Relaxed point defects in HfTi4N4 (I4/m)

Each is one defect in a periodic cell, named by the atoms that it adds and removes. Nearby atoms may have rearranged, and its site needn't be the most stable one. Unless it was free, the lattice is the bulk crystal's, which may come from another functional.

One interstitial Be atom (BeHf8N32Ti32), relaxed in r2SCAN with the lattice free:
73
Lattice="-6.8467 6.8467 0 6.8467 6.8467 0 0 -6.8467 -8.4741" pbc="T T T"
Ti 0.734 -2.161 -6.368
N 2.722 -1.335 -6.371
Ti -2.16 -0.729 -6.351
Ti -4.688 0.727 -6.368
Ti 2.164 0.72 -6.351
N -2.717 1.326 -6.371
Ti -0.729 2.152 -6.368
Ti 6.124 2.158 -6.351
N -5.514 2.715 -6.371
Hf -3.421 3.419 -6.383
N -1.328 4.123 -6.371
Ti 0.727 4.68 -6.351
Ti -2.154 6.111 -6.368
N -1.321 -2.721 -6.329
N 4.133 1.319 -6.329
N 1.326 2.712 -6.329
N 2.718 5.519 -6.329
Hf 3.426 3.419 -6.239
Ti -2.684 1.248 -4.268
Ti -5.592 2.682 -4.268
Ti -1.25 4.156 -4.268
Ti -4.158 5.59 -4.268
N 0.71 -2.091 -4.248
N -2.085 -0.712 -4.236
Hf 0.002 -0.004 -4.242
N 2.089 0.703 -4.236
Ti 4.163 1.248 -4.216
N -0.705 2.083 -4.248
Ti 1.255 2.682 -4.216
Ti 5.597 4.156 -4.216
N 0.71 4.755 -4.236
Ti 2.689 5.59 -4.216
N -2.085 6.135 -4.248
Hf 0.002 6.842 -4.242
N 2.089 7.55 -4.248
N -0.705 8.929 -4.236
N -2.714 1.319 -2.155
Hf -3.421 3.419 -2.245
N -1.321 4.126 -2.155
N -4.128 5.519 -2.155
N 1.326 9.558 -2.155
Ti 2.159 0.727 -2.116
Ti -0.722 2.158 -2.133
N 1.333 2.715 -2.112
Hf 3.426 3.419 -2.101
N 5.519 4.123 -2.112
Ti -6.12 4.68 -2.133
Ti 0.734 4.686 -2.116
N 2.722 5.512 -2.112
Ti -2.16 6.118 -2.133
Ti 4.693 6.111 -2.116
Ti 2.164 7.567 -2.133
N -2.717 8.173 -2.112
Ti -0.729 8.998 -2.116
N -0.686 2.081 -0.005
Ti 1.261 2.705 -0.005
Be -3.421 3.419 -0.005
Ti -1.311 4.142 -0.005
N 0.707 4.767 -0.005
Ti -4.144 5.529 -0.005
Ti 2.712 5.583 -0.005
N 4.774 6.138 -0.005
N -2.083 6.154 -0.005
Hf -6.844 6.842 -0.005
Hf 0.002 6.842 -0.005
N -4.769 7.547 -0.005
N 2.088 7.53 -0.005
Ti -2.707 8.101 -0.005
Ti 4.149 8.155 -0.005
N -0.702 8.917 -0.005
Ti 1.315 9.542 -0.005
Ti -1.256 10.98 -0.005
N 0.69 11.604 -0.005
